Relaxed structures: Fm-3m ThO2(111) on P42/nmc HfO2(100)

5 cells of ThO2(111) on 4 of HfO2(100), with [1-21] along [010]; the film is strained by +4.3% and +4.1% in the plane and −4.8% along its normal. The learned potential PET-MAD placed the film on the substrate, for up to three pairs of terminations. DFT then relaxed up to 6 Å on each side of the interface, with the rest of the substrate held and the rest of the film rigid, and the same atoms of each slab alone.

The interface (44 Hf, 148 O and 30 Th atoms), relaxed in r2SCAN+rVV10:
222
Lattice="-7.1284 0 0 -3.5642 -10.3046 0 0 0 50.4" pbc="T T F"
O -8.911 -9.394 6.899
O -5.346 -9.394 6.899
O -5.346 -4.242 6.899
O -1.782 -4.242 6.899
O -8.912 -6.962 6.965
O -5.348 -6.962 6.965
O -5.348 -1.81 6.965
O -1.783 -1.81 6.965
Hf -7.129 -8.258 7.239
Hf -3.565 -8.258 7.239
Hf -7.129 -3.106 7.239
Hf -3.565 -3.106 7.239
Hf -8.91 -5.628 8.504
Hf -5.346 -5.628 8.504
Hf -5.346 -0.476 8.504
Hf -1.782 -0.476 8.504
O -7.127 -9.611 8.751
O -3.563 -9.611 8.751
O -7.129 -6.992 8.798
O -3.565 -6.992 8.798
O -7.127 -4.459 8.751
O -3.563 -4.459 8.751
O -7.129 -1.839 8.798
O -3.565 -1.839 8.798
O -8.912 -6.169 10.564
O -5.348 -6.169 10.564
O -5.348 -1.017 10.564
O -1.784 -1.017 10.564
O -8.91 -8.737 10.721
O -5.346 -8.737 10.721
Hf -7.126 -7.782 10.731
Hf -3.562 -7.782 10.731
O -5.346 -3.585 10.721
O -1.782 -3.585 10.721
Hf -7.126 -2.63 10.731
Hf -3.562 -2.63 10.731
O -7.128 -9.266 12.404
O -3.564 -9.266 12.404
O -7.128 -6.69 12.404
O -3.564 -6.69 12.404
Hf -5.346 -5.152 12.404
Hf -1.782 -5.152 12.404
O -7.128 -4.114 12.404
O -3.564 -4.114 12.404
O -7.129 -1.538 12.404
O -3.564 -1.538 12.404
Hf -5.346 0 12.404
Hf -1.782 0 12.404
O -8.911 -8.767 14.186
O -5.346 -8.767 14.186
Hf -7.128 -7.729 14.186
Hf -3.564 -7.729 14.186
O -8.911 -6.191 14.186
O -5.346 -6.191 14.186
O -5.346 -3.615 14.186
O -1.782 -3.615 14.186
Hf -7.128 -2.576 14.186
Hf -3.564 -2.576 14.186
O -5.346 -1.038 14.186
O -1.782 -1.038 14.186
O -7.128 -9.266 15.968
O -3.564 -9.266 15.968
O -7.128 -6.69 15.968
O -3.564 -6.69 15.968
Hf -5.346 -5.152 15.968
Hf -1.782 -5.152 15.968
O -7.128 -4.114 15.968
O -3.564 -4.114 15.968
O -7.129 -1.538 15.968
O -3.564 -1.538 15.968
Hf -5.346 0 15.968
Hf -1.782 0 15.968
O -8.911 -8.767 17.75
O -5.346 -8.767 17.75
Hf -7.128 -7.729 17.75
Hf -3.564 -7.729 17.75
O -8.911 -6.191 17.75
O -5.346 -6.191 17.75
O -5.346 -3.615 17.75
O -1.782 -3.615 17.75
Hf -7.128 -2.576 17.75
Hf -3.564 -2.576 17.75
O -5.346 -1.038 17.75
O -1.782 -1.038 17.75
O -7.128 -9.266 19.532
O -3.564 -9.266 19.532
O -7.128 -6.69 19.532
O -3.564 -6.69 19.532
Hf -5.346 -5.152 19.532
Hf -1.782 -5.152 19.532
O -7.128 -4.114 19.532
O -3.564 -4.114 19.532
O -7.129 -1.538 19.532
O -3.564 -1.538 19.532
Hf -5.346 0 19.532
Hf -1.782 0 19.532
O -5.34 -8.728 21.225
Hf -7.141 -7.781 21.246
Hf -3.562 -7.781 21.22
O -5.332 -3.572 21.202
O -8.922 -8.771 21.289
O -8.856 -6.175 21.274
O -5.386 -6.194 21.341
Hf -7.133 -2.613 21.291
Hf -3.571 -2.58 21.254
O -1.811 -3.611 21.354
O -5.351 -1.016 21.376
O -1.775 -0.999 21.383
O -3.426 -6.825 23.007
O -7.058 -4.234 23.01
O -7.09 -9.399 23.111
O -7.26 -6.771 23.128
O -3.545 -1.677 23.129
Hf -8.935 -5.378 23.205
Hf -5.386 -5.416 23.22
O -3.668 -4.286 23.165
O -7.145 -1.628 23.171
O -3.611 -9.466 23.269
Hf -5.288 -0.252 23.346
Hf -1.85 -0.292 23.416
Hf -3.593 -8.013 24.713
O -5.235 -6.716 24.727
O -1.704 -3.991 24.748
Hf -7.159 -2.86 24.734
Hf -7.176 -7.898 24.765
Hf -3.628 -3.011 24.756
O -8.803 -9.18 25.017
O -9.111 -6.6 25.032
O -5.216 -1.5 25.008
O -5.485 -9.14 25.147
O -5.503 -4.077 25.07
O -1.917 -1.555 25.109
O -7.02 -7.001 26.635
O -3.424 -3.784 26.699
O -3.418 -8.277 26.78
O -6.998 -2.444 26.768
O -3.291 -0.182 27.326
Th -5.555 -0.193 27.432
Th -9.171 -6.43 27.498
Th -5.586 -8.554 27.609
Th -5.596 -4.265 27.557
Th -2.042 -2.11 27.58
O -7.975 -4.515 28.247
O -4.462 -6.232 28.253
O -4.71 -2.238 28.348
O -0.724 -0.199 28.286
O -8.287 -8.447 28.361
O -2.074 -2.264 29.85
O -5.638 -8.441 29.88
O -9.252 -6.369 29.889
O -5.664 -4.315 29.903
O -5.632 -0.198 29.924
Th -8.068 -8.466 30.641
Th -4.46 -6.339 30.633
Th -8.036 -4.367 30.625
Th -4.496 -2.22 30.647
Th -0.846 -0.201 30.669
O -3.284 -8.445 31.389
O -6.852 -6.372 31.374
O -3.278 -4.318 31.38
O -6.852 -2.251 31.388
O -3.252 -0.203 31.39
O -8.031 -8.44 33.007
O -4.467 -6.379 33.007
O -8.031 -4.318 33.007
O -4.467 -2.257 33.007
O -0.903 -0.196 33.007
Th -3.279 -8.439 33.73
Th -6.843 -6.378 33.73
Th -3.279 -4.317 33.73
Th -6.843 -2.256 33.73
Th -3.279 -0.195 33.73
O -5.655 -8.44 34.457
O -9.22 -6.379 34.457
O -5.655 -4.318 34.457
O -2.091 -2.257 34.457
O -5.655 -0.196 34.457
O -3.279 -8.44 36.079
O -6.843 -6.379 36.079
O -3.279 -4.318 36.079
O -6.843 -2.257 36.079
O -3.279 -0.196 36.079
Th -5.655 -8.439 36.802
Th -9.219 -6.378 36.802
Th -5.655 -4.317 36.802
Th -2.091 -2.256 36.802
Th -5.655 -0.195 36.802
O -8.031 -8.44 37.529
O -4.467 -6.379 37.529
O -8.031 -4.318 37.529
O -4.467 -2.257 37.529
O -0.903 -0.196 37.529
O -5.655 -8.44 39.15
O -9.219 -6.379 39.15
O -5.655 -4.318 39.15
O -2.091 -2.257 39.15
O -5.655 -0.196 39.15
Th -8.031 -8.437 39.892
Th -4.467 -6.377 39.892
Th -8.031 -4.316 39.892
Th -4.467 -2.255 39.892
Th -0.903 -0.194 39.892
O -3.278 -8.441 40.65
O -6.842 -6.38 40.65
O -3.278 -4.319 40.65
O -6.842 -2.258 40.65
O -3.278 -0.197 40.65
O -8.031 -8.435 42.156
O -4.466 -6.374 42.156
O -8.031 -4.313 42.156
O -4.466 -2.252 42.156
O -0.902 -0.191 42.156
Th -3.276 -8.439 42.931
Th -6.841 -6.378 42.931
Th -3.276 -4.317 42.931
Th -6.841 -2.256 42.931
Th -3.276 -0.196 42.931
O -5.657 -8.434 43.541
O -9.221 -6.373 43.541
O -5.657 -4.312 43.541
O -2.093 -2.252 43.541
O -5.657 -0.191 43.541

The strained slab of Fm-3m ThO2(111) alone (60 O and 30 Th atoms), relaxed in r2SCAN+rVV10:
90
Lattice="-7.1284 0 0 -3.5642 -10.3046 0 0 0 30.24" pbc="T T F"
O -3.286 -8.431 6.766
O -6.85 -6.37 6.766
O -3.286 -4.309 6.766
O -6.85 -2.248 6.766
O -3.286 -0.187 6.766
Th -5.659 -8.431 7.423
Th -9.223 -6.37 7.423
Th -5.659 -4.309 7.423
Th -2.095 -2.249 7.423
Th -5.659 -0.188 7.423
O -8.036 -8.431 8.197
O -4.472 -6.37 8.197
O -8.036 -4.309 8.197
O -4.472 -2.248 8.197
O -0.908 -0.187 8.197
O -5.659 -8.431 9.706
O -9.223 -6.37 9.706
O -5.659 -4.309 9.706
O -2.094 -2.249 9.706
O -5.659 -0.188 9.706
Th -8.034 -8.431 10.486
Th -4.47 -6.37 10.486
Th -8.034 -4.309 10.486
Th -4.47 -2.248 10.486
Th -0.906 -0.187 10.486
O -3.282 -8.431 11.23
O -6.846 -6.37 11.23
O -3.282 -4.309 11.23
O -6.846 -2.248 11.23
O -3.282 -0.187 11.23
O -8.034 -8.431 12.859
O -4.47 -6.37 12.859
O -8.034 -4.309 12.859
O -4.47 -2.248 12.859
O -0.905 -0.187 12.859
Th -3.281 -8.431 13.582
Th -6.845 -6.37 13.582
Th -3.281 -4.309 13.582
Th -6.845 -2.248 13.582
Th -3.281 -0.187 13.582
O -5.658 -8.431 14.309
O -9.222 -6.371 14.309
O -5.658 -4.309 14.309
O -2.094 -2.249 14.309
O -5.658 -0.188 14.309
O -3.281 -8.431 15.931
O -6.846 -6.37 15.931
O -3.281 -4.309 15.931
O -6.846 -2.248 15.931
O -3.281 -0.187 15.931
Th -5.657 -8.431 16.654
Th -9.221 -6.37 16.654
Th -5.657 -4.309 16.654
Th -2.093 -2.248 16.654
Th -5.657 -0.187 16.654
O -8.034 -8.431 17.381
O -4.47 -6.371 17.381
O -8.034 -4.309 17.381
O -4.47 -2.249 17.381
O -0.906 -0.188 17.381
O -5.658 -8.431 19.003
O -9.222 -6.37 19.003
O -5.658 -4.309 19.003
O -2.093 -2.248 19.003
O -5.658 -0.187 19.003
Th -8.034 -8.429 19.744
Th -4.47 -6.368 19.744
Th -8.034 -4.307 19.744
Th -4.47 -2.246 19.744
Th -0.905 -0.185 19.744
O -3.28 -8.432 20.502
O -6.845 -6.371 20.502
O -3.28 -4.31 20.502
O -6.845 -2.249 20.502
O -3.281 -0.189 20.502
O -8.033 -8.426 22.008
O -4.469 -6.365 22.008
O -8.033 -4.305 22.008
O -4.469 -2.244 22.008
O -0.905 -0.183 22.008
Th -3.279 -8.431 22.783
Th -6.843 -6.37 22.783
Th -3.279 -4.309 22.783
Th -6.843 -2.248 22.783
Th -3.279 -0.187 22.783
O -5.659 -8.426 23.393
O -9.224 -6.365 23.393
O -5.659 -4.304 23.393
O -2.095 -2.243 23.393
O -5.659 -0.182 23.393
